Relaxed point defects in Cu2CdSiTe2S2 (C2)

Each is one defect in a periodic cell, named by the atoms that it adds and removes. Nearby atoms may have rearranged, and its site needn't be the most stable one. Unless it was free, the lattice is the bulk crystal's, which may come from another functional.

Te in place of one Si atom (Cd6Cu12S12Si5Te13, charge +1, atomic moments summing to 0.8 μB), relaxed in r2SCAN:
48
Lattice="-3.6379 8.705 -5.1908 3.6379 8.705 5.1908 5.0065 0 -10.4508" pbc="T T T"
S 1.899 7.328 -13.561
Cu 2.695 5.846 -11.995
Cu 2.809 11.571 -12.034
Te 0.913 9.994 -11.19
Cd 4.901 14.645 -10.445
Te 2.84 7.095 -9.765
Te 2.922 12.798 -9.722
Cu 1.125 8.799 -8.908
S 6.123 4.332 -8.485
S -0.616 7.374 -8.328
S 5.531 10.213 -8.348
Te 3.756 5.155 -7.839
Si 3.755 11.343 -7.839
Si 3.755 17.143 -7.839
S 1.979 10.213 -7.329
S 1.388 4.333 -7.193
Cu 6.384 8.799 -6.77
Cu 0.202 11.603 -6.835
Cu -0.161 5.858 -6.704
Te 4.59 12.797 -5.956
Te 4.67 7.096 -5.911
Te -1.537 9.918 -5.926
Cd 2.474 8.747 -5.268
Cd 2.397 3.012 -5.229
Cd 2.608 14.644 -5.233
Te 0.63 12.771 -4.559
Te 0.427 7.006 -4.475
Te 6.598 9.995 -4.488
Cu 4.815 5.846 -3.682
Cu -1.329 8.698 -3.637
Cu 4.701 11.572 -3.643
S 3.05 4.42 -3.154
S 2.997 10.135 -3.145
Si 1.251 5.511 -2.614
Si 1.252 11.28 -2.613
Si 1.252 17.195 -2.614
S -0.547 4.419 -2.073
S 5.611 7.328 -2.117
S -0.494 10.134 -2.082
Cu 3.832 8.697 -1.591
Te 2.077 7.005 -0.753
Te 1.872 12.772 -0.668
Cd 0.107 3.011 0.002
Cd 0.028 8.747 0.042
Te 4.04 9.917 0.698
Cu 2.664 5.858 1.478
Cu 2.302 11.603 1.607
S 3.119 7.374 3.101

Cu in place of one S atom (Cd6Cu13S11Si6Te12, charge +1), relaxed in r2SCAN:
48
Lattice="-3.6379 8.705 -5.1908 3.6379 8.705 5.1908 5.0065 0 -10.4508" pbc="T T T"
S 1.903 7.293 -13.557
Cu 2.661 5.813 -11.989
Cu 2.858 11.291 -11.729
Te 0.816 9.933 -11.177
Cd 4.961 14.595 -10.465
Cd 4.971 8.773 -10.375
Te 2.945 6.976 -9.703
Te 2.926 12.82 -9.712
Cu 1.25 8.689 -8.782
S 5.541 10.258 -8.351
S -0.616 7.412 -8.341
Cu 4.274 3.055 -7.936
Si 3.736 5.293 -7.915
Si 3.729 17.056 -7.864
Si 3.748 11.346 -7.822
S 1.778 4.507 -7.274
S 1.977 10.22 -7.287
Cu 0.023 5.892 -6.8
Cu 6.271 8.742 -6.826
Cu 0.189 11.585 -6.831
Te 4.608 6.913 -6.09
Te -1.623 10.001 -5.89
Te 4.542 12.823 -5.94
Cd 2.365 3.102 -5.207
Cd 2.605 8.73 -5.245
Cd 2.456 14.583 -5.189
Te 0.478 7.03 -4.523
Te 6.632 9.942 -4.502
Te 0.411 12.742 -4.497
Cu 4.783 5.845 -3.745
Cu -1.332 8.647 -3.701
Cu 4.875 11.634 -3.619
S 3.066 10.221 -3.157
S 3.047 4.442 -3.125
Si 1.246 5.544 -2.63
Si 1.27 11.294 -2.597
Si 1.248 17.243 -2.599
S -0.556 4.454 -2.102
S 5.575 7.276 -2.141
S -0.48 10.095 -2.126
Cu 3.84 8.71 -1.626
Te 2.036 7.06 -0.765
Te 1.99 12.828 -0.733
Cd 0.077 3.237 0.06
Te 4.054 9.944 0.676
Cu 2.94 6.121 1.381
Cu 2.305 11.642 1.556
S 3.112 7.424 3.145

Cu in place of one S atom (Cd6Cu13S11Si6Te12, charge -1), loosely relaxed in r2SCAN:
48
Lattice="-3.6379 8.705 -5.1908 3.6379 8.705 5.1908 5.0065 0 -10.4508" pbc="T T T"
S 1.874 7.28 -13.581
Cu 2.742 5.79 -12.06
Cu 2.815 11.521 -12.133
Te 0.897 9.944 -11.234
Cd 4.847 14.623 -10.48
Cd 4.971 8.704 -10.413
Te 2.88 12.751 -9.778
Te 2.92 6.925 -9.712
Cu 1.244 8.688 -8.855
S -0.645 7.422 -8.372
S 5.534 10.192 -8.384
Cu 4.15 3.038 -7.98
Si 3.74 11.302 -7.87
Si 3.704 17.082 -7.901
Si 3.464 5.194 -7.796
S 1.951 10.199 -7.318
S 1.446 4.595 -7.216
Cu 6.282 8.719 -6.806
Cu 0.095 11.528 -6.826
Cu -0.218 6.009 -6.67
Te 4.536 6.926 -6.085
Te 4.648 12.746 -6.007
Te -1.799 10.033 -5.914
Cd 2.395 3.078 -5.352
Cd 2.722 14.625 -5.264
Cd 2.584 8.739 -5.248
Te 0.724 12.762 -4.584
Te 0.432 7.101 -4.459
Te 6.755 10.004 -4.512
Cu 4.758 5.809 -3.774
Cu -1.408 8.734 -3.71
Cu 4.932 11.609 -3.572
S 3.007 4.396 -3.182
S 3.098 10.198 -3.137
Si 1.183 5.474 -2.655
Si 1.303 11.29 -2.602
Si 1.23 17.237 -2.608
S 5.583 7.239 -2.159
S -0.453 10.12 -2.125
S -0.497 4.362 -2.01
Cu 3.835 8.66 -1.612
Te 2.04 6.983 -0.772
Te 1.878 12.806 -0.663
Te 4.065 9.931 0.646
Cd 1.064 3.885 1.003
Cu 2.783 5.865 1.397
Cu 2.336 11.609 1.621
S 3.083 7.354 3.05

Cu in place of one Te atom (Cd6Cu13S12Si6Te11, charge +1), relaxed in r2SCAN:
48
Lattice="-3.6379 8.705 -5.1908 3.6379 8.705 5.1908 5.0065 0 -10.4508" pbc="T T T"
S 1.909 7.327 -13.536
Si 0.215 8.547 -12.868
Cu 2.683 5.747 -12.085
Cu 2.628 11.643 -12.021
Cu 1.12 9.766 -11.116
Cd 4.936 14.612 -10.458
Te 2.928 7.023 -9.812
Te 2.857 12.728 -9.733
Cu 1.219 8.6 -8.73
S 5.49 4.43 -8.389
S -0.581 7.262 -8.357
S 5.607 10.189 -8.387
Si 3.787 11.26 -7.874
Si 3.718 5.572 -7.835
S 2.009 4.361 -7.298
S 1.953 10.201 -7.347
Cu 0.218 5.736 -6.797
Cu 6.367 8.706 -6.809
Cu 0.183 11.608 -6.779
Te 4.558 7.045 -5.958
Te 4.54 12.77 -6.008
Te -1.572 9.901 -5.934
Cd 2.866 2.883 -5.278
Cd 2.487 14.552 -5.276
Cd 2.495 8.802 -5.2
Te 0.46 6.988 -4.513
Te 6.635 9.897 -4.473
Te 0.425 12.802 -4.494
Cu 4.835 11.587 -3.685
Cu 4.86 5.87 -3.632
Cu -1.321 8.68 -3.646
S 3.102 4.424 -3.148
S 3.017 10.232 -3.118
Si 1.281 5.512 -2.638
Si 1.209 11.331 -2.605
Si 1.286 17.128 -2.63
S -0.515 4.399 -2.129
S 5.67 7.375 -2.094
S -0.627 10.215 -2.079
Cu 3.846 8.708 -1.59
Te 2.078 7.001 -0.75
Te 2.012 12.822 -0.725
Cd -0.019 2.966 -0.046
Cd 0.041 8.773 -0.024
Te 4.282 9.951 0.638
Cu 2.288 5.783 1.542
Cu 2.411 11.555 1.499
S 3.113 7.329 3.047

Cu in place of one Te atom (Cd6Cu13S12Si6Te11, charge -1), relaxed in r2SCAN:
48
Lattice="-3.6379 8.705 -5.1908 3.6379 8.705 5.1908 5.0065 0 -10.4508" pbc="T T T"
S 1.933 7.219 -13.714
Si 0.351 8.562 -12.997
Cu 2.691 5.816 -12.08
Cu 2.707 11.685 -12.138
Cu 1.062 9.641 -11.182
Cd 4.937 2.963 -10.516
Cd 4.966 8.826 -10.484
Cd 4.883 14.49 -10.504
Te 2.824 7.149 -9.807
Te 2.841 12.686 -9.776
Cu 1.059 8.878 -8.87
S 5.44 4.444 -8.449
S 5.564 10.216 -8.384
S -0.604 7.298 -8.307
Si 3.617 5.554 -7.886
Si 3.761 11.3 -7.836
S 1.996 4.339 -7.296
S 2.027 10.189 -7.194
Cu 0.253 5.74 -6.82
Cu 6.337 8.695 -6.845
Cu 0.196 11.588 -6.756
Te 4.564 6.988 -6.021
Te 4.547 12.847 -6.004
Te -1.612 9.903 -5.947
Cd 2.509 14.682 -5.301
Cd 2.607 8.771 -5.125
Te 6.596 9.892 -4.568
Te 0.514 7.002 -4.534
Te 0.479 12.846 -4.496
Cd 3.243 2.259 -4.448
Cu 4.888 5.871 -3.661
Cu -1.318 8.635 -3.697
Cu 4.845 11.619 -3.704
S 3.1 4.499 -3.06
S 3.052 10.243 -3.079
Si 1.281 5.552 -2.617
Si 1.239 11.341 -2.612
Si 1.212 17.099 -2.639
S 5.722 7.403 -2.182
S -0.606 10.215 -2.159
S -0.517 4.443 -2.123
Cu 3.913 8.704 -1.563
Te 2.039 7.08 -0.739
Te 2.028 12.827 -0.739
Te 4.166 9.958 0.7
Cu 2.261 5.764 1.496
Cu 2.341 11.604 1.529
S 3.069 7.272 3.056

Cu in place of one Te atom (Cd6Cu13S12Si6Te11, charge -3), loosely relaxed in r2SCAN:
48
Lattice="-3.6379 8.705 -5.1908 3.6379 8.705 5.1908 5.0065 0 -10.4508" pbc="T T T"
S 1.866 7.241 -13.819
Si 0.306 8.606 -13.014
Cu 2.67 5.965 -12.081
Cu 2.95 11.498 -11.946
Cu 1.129 9.528 -11.172
Cd 4.862 14.472 -10.556
Cd 4.941 3.037 -10.398
Cd 4.97 8.801 -10.378
Te 2.517 7.674 -10.114
Te 2.868 12.692 -9.699
Cu 0.789 9.24 -8.809
S -0.591 7.374 -8.258
S 5.584 10.273 -8.332
S 5.655 4.16 -8.232
Si 3.627 5.336 -8.131
Si 3.783 11.351 -7.749
S 2.02 4.175 -7.092
S 2.021 10.254 -7.15
Cu 0.313 5.701 -6.81
Cu 6.247 8.631 -6.848
Cu 0.165 11.606 -6.763
Te 4.519 6.872 -6.121
Te -1.651 9.949 -5.929
Te 4.633 12.891 -5.914
Cd 2.605 14.765 -5.288
Cd 2.68 8.7 -5.192
Cd 3.117 2.474 -5.055
Te 6.586 9.887 -4.622
Te 0.516 7 -4.52
Te 0.587 12.85 -4.51
Cu 4.805 5.877 -3.721
Cu -1.335 8.623 -3.722
Cu 4.899 11.585 -3.593
S 3.043 4.454 -3.095
S 3.106 10.176 -3.1
Si 1.272 5.541 -2.598
Si 1.322 11.298 -2.648
Si 1.195 17.125 -2.612
S 5.685 7.388 -2.202
S -0.426 10.106 -2.174
S -0.559 4.496 -2.065
Cu 3.85 8.63 -1.523
Te 2.039 12.814 -0.76
Te 2.001 6.992 -0.659
Te 4.116 9.947 0.716
Cu 2.291 5.614 1.573
Cu 2.363 11.657 1.567
S 3.051 7.275 3.038

Cu in place of one Te atom (Cd6Cu13S12Si6Te11, charge -2, atomic moments summing to 0.6 μB), loosely relaxed in r2SCAN:
48
Lattice="-3.6379 8.705 -5.1908 3.6379 8.705 5.1908 5.0065 0 -10.4508" pbc="T T T"
S 1.906 7.21 -13.795
Si 0.359 8.562 -12.993
Cu 2.674 5.879 -12.096
Cu 2.761 11.582 -12.028
Cu 1.181 9.449 -11.124
Cd 4.873 14.486 -10.57
Cd 4.949 2.997 -10.461
Cd 4.953 8.827 -10.461
Te 2.63 7.44 -9.994
Te 2.866 12.698 -9.73
Cu 0.919 9.038 -8.773
S 5.566 10.23 -8.364
S 5.534 4.319 -8.345
S -0.61 7.325 -8.279
Si 3.63 5.49 -7.96
Si 3.775 11.321 -7.795
S 2.007 4.283 -7.211
S 2.018 10.235 -7.156
Cu 0.272 5.723 -6.815
Cu 6.287 8.683 -6.824
Cu 0.173 11.609 -6.766
Te 4.546 6.946 -6.028
Te 4.599 12.856 -5.962
Te -1.63 9.93 -5.94
Cd 2.558 14.698 -5.29
Cd 2.637 8.744 -5.147
Cd 3.241 2.356 -4.826
Te 6.608 9.889 -4.566
Te 0.522 7.006 -4.529
Te 0.518 12.855 -4.506
Cu -1.328 8.627 -3.709
Cu 4.885 11.608 -3.657
Cu 4.857 5.867 -3.648
S 3.07 4.467 -3.098
S 3.081 10.221 -3.088
Si 1.276 5.537 -2.617
Si 1.269 11.322 -2.64
Si 1.202 17.126 -2.633
S 5.717 7.397 -2.169
S -0.546 10.182 -2.176
S -0.541 4.461 -2.098
Cu 3.892 8.673 -1.539
Te 2.025 12.81 -0.754
Te 2.013 7.045 -0.716
Te 4.155 9.967 0.699
Cu 2.261 5.713 1.52
Cu 2.344 11.615 1.544
S 3.049 7.3 3.032

Cu in place of one Cd atom (Cd5Cu13S12Si6Te12, charge -1), relaxed in r2SCAN:
48
Lattice="-3.6379 8.705 -5.1908 3.6379 8.705 5.1908 5.0065 0 -10.4508" pbc="T T T"
S 1.923 7.316 -13.552
Cu 2.679 11.614 -12.09
Cu 2.726 5.76 -12.025
Te 0.914 9.92 -11.165
Te 2.958 12.799 -9.753
Te 2.958 7.006 -9.736
Cu 1.191 8.71 -8.872
S 5.51 4.319 -8.523
S 5.536 10.22 -8.35
S -0.598 7.35 -8.295
Si 3.796 5.474 -7.899
Si 3.767 17.177 -7.903
Si 3.738 11.328 -7.841
S 1.967 4.415 -7.348
S 1.948 10.213 -7.307
Cu 0.19 5.806 -6.776
Cu 6.34 8.737 -6.766
Cu 0.142 11.562 -6.751
Te 4.572 6.988 -5.998
Te 4.528 12.829 -5.969
Te -1.742 10.03 -5.889
Cd 2.507 3.012 -5.23
Cd 2.506 8.748 -5.231
Cd 2.505 14.652 -5.231
Te 6.753 10.035 -4.577
Te 0.444 6.986 -4.463
Te 0.482 12.833 -4.491
Cu 4.831 5.804 -3.686
Cu -1.323 8.739 -3.701
Cu 4.864 11.562 -3.706
S 3.047 4.418 -3.114
S 3.06 10.206 -3.148
Si 1.216 5.472 -2.562
Si 1.273 11.33 -2.619
Si 1.249 17.173 -2.562
S 5.617 7.349 -2.168
S -0.522 10.216 -2.112
S -0.496 4.318 -1.933
Cu 3.83 8.709 -1.584
Te 2.06 7.004 -0.728
Te 2.063 12.8 -0.71
Cu 0.009 3.067 -0.003
Cd 0.003 8.798 -0.005
Cd 0.005 14.606 -0.004
Te 4.1 9.922 0.708
Cu 2.282 5.764 1.567
Cu 2.336 11.617 1.629
S 3.093 7.315 3.091

Cu in place of one Si atom (Cd6Cu13S12Si5Te12, charge -3), loosely relaxed in r2SCAN:
48
Lattice="-3.6379 8.705 -5.1908 3.6379 8.705 5.1908 5.0065 0 -10.4508" pbc="T T T"
S 1.883 7.322 -13.575
Cu 2.713 5.875 -11.974
Cu 2.75 11.544 -12.023
Te 0.851 9.989 -11.157
Cd 4.863 14.628 -10.464
Cd 4.9 8.727 -10.441
Cd 5.084 3.128 -10.292
Te 2.974 6.98 -9.703
Te 2.9 12.783 -9.701
Cu 1.229 8.692 -8.946
S 5.55 10.191 -8.352
S 5.737 4.395 -8.302
S -0.592 7.36 -8.304
Cu 3.753 5.342 -7.835
Si 3.755 11.303 -7.839
Si 3.757 17.175 -7.838
S 1.769 4.397 -7.371
S 1.961 10.19 -7.324
Cu 0.101 5.796 -6.789
Cu 0.199 11.604 -6.783
Cu 6.281 8.692 -6.733
Te 4.534 6.985 -5.972
Te 4.611 12.781 -5.975
Te -1.613 9.944 -5.924
Cd 2.43 3.13 -5.385
Cd 2.611 8.726 -5.238
Cd 2.644 14.626 -5.214
Te 0.451 7.002 -4.504
Te 6.657 9.986 -4.52
Te 0.571 12.836 -4.521
Cu 4.796 5.875 -3.703
Cu -1.322 8.685 -3.666
Cu 4.767 11.546 -3.653
S 3.037 4.407 -3.145
S 3.004 10.173 -3.115
Si 1.253 5.519 -2.614
Si 1.251 11.316 -2.614
Si 1.25 17.163 -2.615
S -0.532 4.408 -2.081
S 5.629 7.324 -2.104
S -0.5 10.17 -2.116
Cu 3.827 8.689 -1.567
Te 2.053 7.003 -0.726
Te 1.929 12.833 -0.706
Te 4.121 9.948 0.693
Cu 2.392 5.798 1.562
Cu 2.306 11.604 1.558
S 3.094 7.358 3.077

Cu in place of one Si atom (Cd6Cu13S12Si5Te12, charge -2, atomic moments summing to 0.8 μB), loosely relaxed in r2SCAN:
48
Lattice="-3.6379 8.705 -5.1908 3.6379 8.705 5.1908 5.0065 0 -10.4508" pbc="T T T"
S 1.886 7.319 -13.59
Cu 2.708 5.859 -12.009
Cu 2.736 11.6 -12.039
Te 0.89 9.962 -11.177
Cd 4.908 8.704 -10.457
Cd 4.864 14.622 -10.475
Cd 5.065 3.112 -10.32
Te 2.944 6.963 -9.733
Te 2.903 12.778 -9.688
Cu 1.225 8.7 -8.94
S 5.547 10.174 -8.368
S 5.742 4.448 -8.346
S -0.595 7.369 -8.3
Cu 3.754 5.333 -7.839
Si 3.755 11.283 -7.838
Si 3.754 17.143 -7.84
S 1.767 4.448 -7.331
S 1.963 10.175 -7.309
Cu 0.059 5.802 -6.766
Cu 0.205 11.595 -6.786
Cu 6.285 8.699 -6.738
Te 4.607 12.778 -5.989
Te 4.564 6.962 -5.946
Te -1.614 9.951 -5.914
Cd 2.446 3.113 -5.357
Cd 2.6 8.704 -5.221
Cd 2.645 14.619 -5.202
Te 0.45 7.013 -4.491
Te 6.623 9.965 -4.503
Te 0.581 12.823 -4.523
Cu 4.803 5.861 -3.668
Cu -1.321 8.697 -3.652
Cu 4.776 11.6 -3.64
S 3.036 4.405 -3.141
S 3.026 10.195 -3.125
Si 1.252 5.518 -2.613
Si 1.251 11.313 -2.614
Si 1.252 17.181 -2.613
S -0.531 4.403 -2.084
S 5.623 7.318 -2.086
S -0.524 10.193 -2.103
Cu 3.825 8.698 -1.577
Te 2.054 7.014 -0.736
Te 1.922 12.822 -0.704
Te 4.116 9.949 0.687
Cu 2.443 5.802 1.538
Cu 2.298 11.594 1.559
S 3.098 7.369 3.071

Cd in place of one S atom (Cd7Cu12S11Si6Te12, charge +2), relaxed in r2SCAN:
48
Lattice="-3.6379 8.705 -5.1908 3.6379 8.705 5.1908 5.0065 0 -10.4508" pbc="T T T"
S 1.892 7.333 -13.555
Cu 2.631 5.843 -11.996
Cu 2.999 11.165 -11.54
Te 0.838 9.96 -11.163
Cd 4.996 8.788 -10.358
Cd 5.002 14.624 -10.438
Te 2.887 7.072 -9.744
Te 2.936 12.862 -9.691
Cu 1.139 8.776 -8.863
Cd 5.935 4.217 -8.277
S -0.602 7.342 -8.329
S 5.538 10.255 -8.328
Si 3.626 5.546 -7.889
Si 3.74 17.131 -7.855
Si 3.743 11.351 -7.811
S 1.862 4.441 -7.325
S 1.964 10.215 -7.306
Cu 0.097 5.813 -6.795
Cu 6.278 8.717 -6.807
Cu 0.187 11.568 -6.828
Te 4.547 6.984 -6.02
Te -1.576 9.92 -5.908
Te 4.51 12.859 -5.948
Cd 2.433 3.073 -5.222
Cd 2.535 8.802 -5.207
Cd 2.464 14.642 -5.228
Te 0.489 7.001 -4.527
Te 6.521 9.922 -4.513
Te 0.442 12.732 -4.508
Cu 4.754 5.848 -3.699
Cu -1.318 8.62 -3.701
Cu 4.783 11.652 -3.678
S 3.037 4.424 -3.112
S 3.066 10.227 -3.128
Si 1.241 5.53 -2.616
Si 1.281 11.299 -2.572
Si 1.265 17.184 -2.625
S -0.601 4.482 -2.125
S 5.579 7.324 -2.149
S -0.449 10.062 -2.147
Cu 3.833 8.715 -1.587
Te 2.027 7.045 -0.743
Te 2.008 12.825 -0.719
Cd -0.144 2.83 -0.281
Te 4.075 9.946 0.693
Cu 2.836 6.029 1.416
Cu 2.305 11.621 1.563
S 3.107 7.391 3.14

Cd in place of one S atom (Cd7Cu12S11Si6Te12, charge -2), loosely relaxed in r2SCAN:
48
Lattice="-3.6379 8.705 -5.1908 3.6379 8.705 5.1908 5.0065 0 -10.4508" pbc="T T T"
S 1.844 7.277 -13.561
Cu 2.719 5.86 -12
Cu 3.121 10.918 -11.415
Te 0.82 9.883 -11.11
Cd 4.823 14.668 -10.528
Cd 4.867 8.857 -10.334
Cd 5.131 3.805 -10.221
Te 2.928 6.95 -9.652
Te 2.955 12.726 -9.671
Cu 1.175 8.661 -8.854
S -0.664 7.353 -8.34
S 5.517 10.181 -8.216
Si 3.701 17.123 -7.876
Si 3.583 5.168 -7.809
Cd 6.06 4.288 -7.657
Si 3.733 11.316 -7.689
S 1.909 10.18 -7.29
S 1.599 4.426 -7.232
Cu -0.128 5.823 -6.77
Cu 0.064 11.495 -6.847
Cu 6.336 8.67 -6.647
Te 4.439 7.012 -5.998
Te -1.869 10.045 -5.979
Te 4.675 12.792 -5.871
Cd 2.427 3.055 -5.258
Cd 2.652 14.611 -5.251
Cd 2.536 8.811 -5.208
Te 0.414 7.067 -4.609
Te 0.633 12.761 -4.649
Te 6.76 10.016 -4.482
Cu -1.47 8.644 -3.879
Cu 4.755 5.81 -3.767
Cu 4.857 11.518 -3.61
S 2.982 4.435 -3.144
S 3.055 10.203 -3.12
Si 1.159 5.562 -2.73
Si 1.251 11.295 -2.687
Si 1.193 17.185 -2.633
S -0.614 4.456 -2.302
S -0.422 9.991 -2.295
S 5.577 7.254 -2.151
Cu 3.79 8.616 -1.611
Te 1.923 7.049 -0.798
Te 1.818 12.777 -0.734
Te 4.062 9.911 0.619
Cu 2.562 5.751 1.293
Cu 2.237 11.518 1.494
S 3.043 7.308 2.963

Cd in place of one S atom (Cd7Cu12S11Si6Te12, charge +1, atomic moments summing to 0.6 μB), relaxed in r2SCAN:
48
Lattice="-3.6379 8.705 -5.1908 3.6379 8.705 5.1908 5.0065 0 -10.4508" pbc="T T T"
S 1.887 7.339 -13.546
Cu 2.658 5.852 -11.989
Cu 3.008 11.159 -11.569
Te 0.831 9.98 -11.163
Cd 4.988 8.754 -10.357
Cd 4.972 14.642 -10.437
Te 2.88 7.057 -9.721
Te 2.926 12.855 -9.702
Cu 1.134 8.768 -8.874
S -0.614 7.332 -8.356
Cd 5.858 4.159 -8.27
S 5.542 10.242 -8.345
Si 3.737 17.156 -7.863
Si 3.622 5.531 -7.832
Si 3.749 11.341 -7.822
S 1.794 4.474 -7.31
S 1.967 10.219 -7.32
Cu 0.051 5.844 -6.775
Cu 6.279 8.721 -6.8
Cu 0.181 11.574 -6.839
Te 4.507 7.041 -5.979
Te 4.551 12.841 -5.966
Te -1.556 9.883 -5.944
Cd 2.413 3.091 -5.251
Cd 2.517 14.627 -5.261
Cd 2.509 8.836 -5.187
Te 0.48 7.01 -4.512
Te 6.567 9.956 -4.528
Te 0.517 12.734 -4.533
Cu 4.754 5.865 -3.704
Cu -1.33 8.63 -3.698
Cu 4.791 11.653 -3.676
S 3.037 4.425 -3.126
S 3.079 10.236 -3.108
Si 1.236 5.522 -2.623
Si 1.289 11.309 -2.579
Si 1.258 17.161 -2.64
S 5.584 7.339 -2.151
S -0.587 4.457 -2.122
S -0.414 10.044 -2.143
Cu 3.815 8.704 -1.579
Te 2.026 7.017 -0.737
Te 1.979 12.833 -0.71
Cd -0.017 2.904 -0.182
Te 4.074 9.942 0.688
Cu 2.813 5.963 1.423
Cu 2.304 11.618 1.554
S 3.087 7.373 3.116

Cd in place of one S atom (Cd7Cu12S11Si6Te12, charge -1, atomic moments summing to 0.5 μB), relaxed in r2SCAN:
48
Lattice="-3.6379 8.705 -5.1908 3.6379 8.705 5.1908 5.0065 0 -10.4508" pbc="T T T"
S 1.846 7.299 -13.553
Cu 2.682 5.84 -12.001
Cu 3.062 11.067 -11.551
Te 0.819 9.96 -11.164
Cd 4.853 14.653 -10.489
Cd 4.947 8.713 -10.332
Te 2.869 6.978 -9.686
Te 2.906 12.78 -9.698
Cu 1.136 8.712 -8.905
S -0.665 7.356 -8.357
S 5.509 10.199 -8.311
Cd 5.958 4.288 -7.958
Si 3.707 17.145 -7.877
Si 3.535 5.301 -7.795
Si 3.718 11.312 -7.78
S 1.584 4.465 -7.263
S 1.921 10.187 -7.328
Cu 0.107 11.528 -6.849
Cu -0.112 5.883 -6.746
Cu 6.265 8.691 -6.74
Te 4.42 7.035 -5.991
Te -1.7 9.94 -5.937
Te 4.611 12.784 -5.941
Cd 2.386 3.079 -5.285
Cd 2.604 14.624 -5.266
Cd 2.485 8.831 -5.195
Te 0.641 12.719 -4.601
Te 0.423 7.04 -4.52
Te 6.659 9.974 -4.534
Cu 4.725 5.844 -3.75
Cu -1.41 8.645 -3.729
Cu 4.813 11.568 -3.643
S 2.997 4.405 -3.143
S 3.07 10.186 -3.088
Si 1.19 5.515 -2.662
Si 1.28 11.284 -2.623
Si 1.214 17.188 -2.623
S -0.601 4.426 -2.178
S 5.573 7.294 -2.162
S -0.381 9.978 -2.166
Cu 3.776 8.627 -1.564
Te 1.993 6.958 -0.734
Te 1.865 12.803 -0.71
Cd 0.096 3.305 0.106
Te 4.049 9.923 0.667
Cu 2.769 5.826 1.416
Cu 2.257 11.571 1.535
S 3.058 7.352 3.039

Cd in place of one Te atom (Cd7Cu12S12Si6Te11, charge +2), relaxed in r2SCAN:
48
Lattice="-3.6379 8.705 -5.1908 3.6379 8.705 5.1908 5.0065 0 -10.4508" pbc="T T T"
S 1.928 7.291 -13.576
Cu 2.68 5.742 -12.089
Cu 2.865 11.788 -12.09
Cd 1.094 9.912 -11.012
Cd 4.967 14.568 -10.5
Te 2.96 7.016 -9.814
Te 2.87 12.72 -9.732
Cu 1.292 8.511 -8.58
S 5.503 4.42 -8.41
S 5.619 10.197 -8.385
S -0.571 7.258 -8.349
Si 3.805 11.261 -7.864
Si 3.795 17.119 -7.851
Si 3.737 5.562 -7.848
S 1.99 4.367 -7.369
S 1.973 10.211 -7.318
Cu 0.227 5.745 -6.792
Cu 6.344 8.674 -6.849
Cu 0.2 11.601 -6.76
Te 4.56 7.015 -5.969
Te 4.559 12.769 -6.006
Te -1.56 9.904 -5.934
Cd 2.506 14.535 -5.259
Cd 2.439 3.188 -5.151
Cd 2.506 8.786 -5.192
Te 0.474 6.989 -4.505
Te 6.627 9.878 -4.529
Te 0.454 12.791 -4.483
Cu 4.84 5.821 -3.685
Cu -1.307 8.677 -3.659
Cu 4.833 11.55 -3.722
S 3.085 4.455 -3.07
S 3.051 10.2 -3.118
Si 1.25 5.545 -2.588
Si 1.257 11.313 -2.611
Si 1.296 17.117 -2.609
S -0.523 4.393 -2.118
S 5.649 7.298 -2.132
S -0.575 10.195 -2.091
Cu 3.853 8.652 -1.617
Te 2.074 7.004 -0.707
Te 2.042 12.806 -0.733
Cd -0.003 2.948 -0.058
Cd 0.06 8.783 -0.009
Te 4.247 9.897 0.631
Cu 2.423 11.556 1.498
Cu 2.315 5.754 1.569
S 3.117 7.323 3.059

Cd in place of one Te atom (Cd7Cu12S12Si6Te11, charge -2), loosely relaxed in r2SCAN:
48
Lattice="-3.6379 8.705 -5.1908 3.6379 8.705 5.1908 5.0065 0 -10.4508" pbc="T T T"
S 1.861 7.232 -13.81
Cu 2.601 5.932 -12.081
Cu 3.078 11.667 -11.954
Cd 1.067 9.806 -11.036
Cd 4.896 14.495 -10.595
Cd 4.952 3.016 -10.409
Cd 5.015 8.852 -10.391
Te 2.597 7.605 -10.08
Te 2.876 12.757 -9.688
Cu 1.037 8.845 -8.515
S -0.643 7.334 -8.299
S 5.576 10.295 -8.34
S 5.629 4.184 -8.247
Si 3.659 5.407 -8.165
Si 3.851 17.201 -7.894
Si 3.78 11.372 -7.772
S 1.932 4.316 -7.222
S 1.991 10.313 -7.127
Cu 6.238 8.659 -6.863
Cu 0.222 5.777 -6.8
Cu 0.14 11.667 -6.733
Te 4.509 6.898 -6.133
Te -1.633 9.948 -5.938
Te 4.585 12.881 -5.908
Cd 2.533 14.715 -5.329
Cd 2.851 2.864 -5.172
Cd 2.642 8.703 -5.191
Te 6.549 9.894 -4.627
Te 0.49 7.016 -4.499
Te 0.553 12.854 -4.484
Cu 4.724 5.854 -3.756
Cu -1.358 8.642 -3.7
Cu 4.843 11.584 -3.622
S 2.991 4.473 -3.07
S 3.087 10.167 -3.103
Si 1.22 5.565 -2.57
Si 1.32 11.303 -2.645
Si 1.189 17.155 -2.622
S 5.61 7.339 -2.238
S -0.445 10.129 -2.164
S -0.594 4.5 -2.043
Cu 3.826 8.639 -1.524
Te 2.036 12.806 -0.751
Te 2.005 6.995 -0.638
Te 4.12 9.965 0.706
Cu 2.285 5.635 1.609
Cu 2.369 11.668 1.577
S 3.043 7.313 3.03
